Relaxed crystal structures

TiNbCl (P4/nmm), relaxed in r2SCAN+D4:
{"group": "P4/nmm", "origin": 2, "cell": {"a": 3.312, "c": 9.969}, "sites": [["Nb", "2c", 0.25, 0.25, 0.0763], ["Ti", "2c", 0.75, 0.75, 0.2312], ["Cl", "2c", 0.25, 0.25, 0.3576]]}

Ti4Nb2C3Cl6 (C2/m), relaxed in r2SCAN+D4:
{"group": "C2/m", "cell": {"a": 5.643, "b": 9.796, "c": 8.71, "beta": 89.99}, "sites": [["C", "2a", 0, 0, 0], ["C", "4g", 0, 0.3285, 0], ["Nb", "4i", 0.3325, 0, 0.1208], ["Ti", "8j", 0.3337, 0.3326, 0.124], ["Cl", "4i", 0.6718, 0, 0.3185], ["Cl", "8j", 0.6646, 0.3309, 0.3182]]}

Ti5Cl4 (P3m1), relaxed in r2SCAN+D4:
{"group": "P3m1", "cell": {"a": 3.167, "c": 19.424}, "sites": [["Ti", "1c", "2/3", "1/3", 0], ["Ti", "1b", "1/3", "2/3", 0.112], ["Ti", "1b", "1/3", "2/3", 0.888], ["Cl", "1a", 0, 0, 0.1958], ["Cl", "1a", 0, 0, 0.8042], ["Cl", "1b", "1/3", "2/3", 0.3621], ["Ti", "1a", 0, 0, 0.4459], ["Ti", "1c", "2/3", "1/3", 0.5546], ["Cl", "1b", "1/3", "2/3", 0.6383]]}

Ti2Nb2S5 (R3m), relaxed in r2SCAN+D4:
{"group": "R3m", "cell": {"a": 3.282, "c": 47.657}, "sites": [["Ti", "3a", 0, 0, 0.034], ["Ti", "3a", 0, 0, 0.9667], ["Nb", "3a", 0, 0, 0.1021], ["Nb", "3a", 0, 0, 0.8986], ["S", "3a", 0, 0, 0.667], ["S", "3a", 0, 0, 0.4001], ["S", "3a", 0, 0, 0.2672], ["S", "3a", 0, 0, 0.4682], ["S", "3a", 0, 0, 0.1991]]}

Ti6O3Te4I2 (Immm), relaxed in r2SCAN+D4:
{"group": "Immm", "cell": {"a": 12.199, "b": 4.065, "c": 14.052}, "sites": [["I", "4i", 0, 0, 0.1438], ["Te", "8m", 0.3339, 0, 0.1433], ["Ti", "2d", 0, 0.5, 0], ["Ti", "4f", 0.3353, 0.5, 0], ["Ti", "2b", 0.5, 0, 0], ["Ti", "4e", 0.179, 0, 0], ["O", "2c", 0.5, 0.5, 0], ["O", "4f", 0.1673, 0.5, 0]]}

Ti4CCl4 (P2/m), relaxed in r2SCAN+D4:
{"group": "P2/m", "cell": {"a": 5.606, "b": 3.181, "c": 8.732, "beta": 89.04}, "sites": [["C", "1a", 0, 0, 0], ["Ti", "2m", 0.3354, 0, 0.1252], ["Ti", "2n", 0.858, 0.5, 0.1334], ["Cl", "2m", 0.6653, 0, 0.315], ["Cl", "2n", 0.1739, 0.5, 0.3176]]}

Ti4Nb2C3I6 (C2/m), relaxed in r2SCAN+D4:
{"group": "C2/m", "cell": {"a": 6.052, "b": 10.505, "c": 9.743, "beta": 90}, "sites": [["C", "2a", 0, 0, 0], ["C", "4g", 0, 0.3299, 0], ["Nb", "4i", 0.3307, 0, 0.1], ["Ti", "8j", 0.3349, 0.3314, 0.1047], ["I", "4i", 0.6685, 0, 0.3119], ["I", "8j", 0.6662, 0.3325, 0.3114]]}

Ti4Nb2Te6Se3 (Cm), relaxed in r2SCAN+D4:
{"group": "Cm", "cell": {"a": 6.416, "b": 11.11, "c": 10.376, "beta": 101.91}, "sites": [["Nb", "2a", 0.0526, 0, 0.1577], ["Nb", "2a", 0.9531, 0, 0.8593], ["Ti", "4b", 0.0935, 0.327, 0.1675], ["Ti", "4b", 0.9873, 0.3268, 0.8496], ["Se", "2a", 0.3657, 0, 0.0082], ["Se", "4b", 0.3536, 0.325, 0.0085], ["Te", "2a", 0.7955, 0, 0.339], ["Te", "4b", 0.8054, 0.3367, 0.3349], ["Te", "2a", 0.5746, 0, 0.6783], ["Te", "4b", 0.5874, 0.3368, 0.6817]]}

Ti2NbSbTe5 (Cm), relaxed in r2SCAN+D4:
{"group": "Cm", "cell": {"a": 6.499, "b": 11.253, "c": 6.603, "beta": 90.13}, "sites": [["Nb", "2a", 0, 0, 0], ["Ti", "4b", -0.0087, 0.3339, -0.0069], ["Sb", "2a", 0.3277, 0, 0.2643], ["Te", "4b", 0.3207, 0.3312, 0.2563], ["Te", "2a", 0.654, 0, 0.7336], ["Te", "4b", 0.6582, 0.3322, 0.7312]]}

TiTe2 (R-3m), relaxed in r2SCAN+D4:
{"group": "R-3m", "cell": {"a": 3.775, "c": 20.895}, "sites": [["Ti", "3a", 0, 0, 0], ["Te", "6c", 0, 0, 0.2516]]}
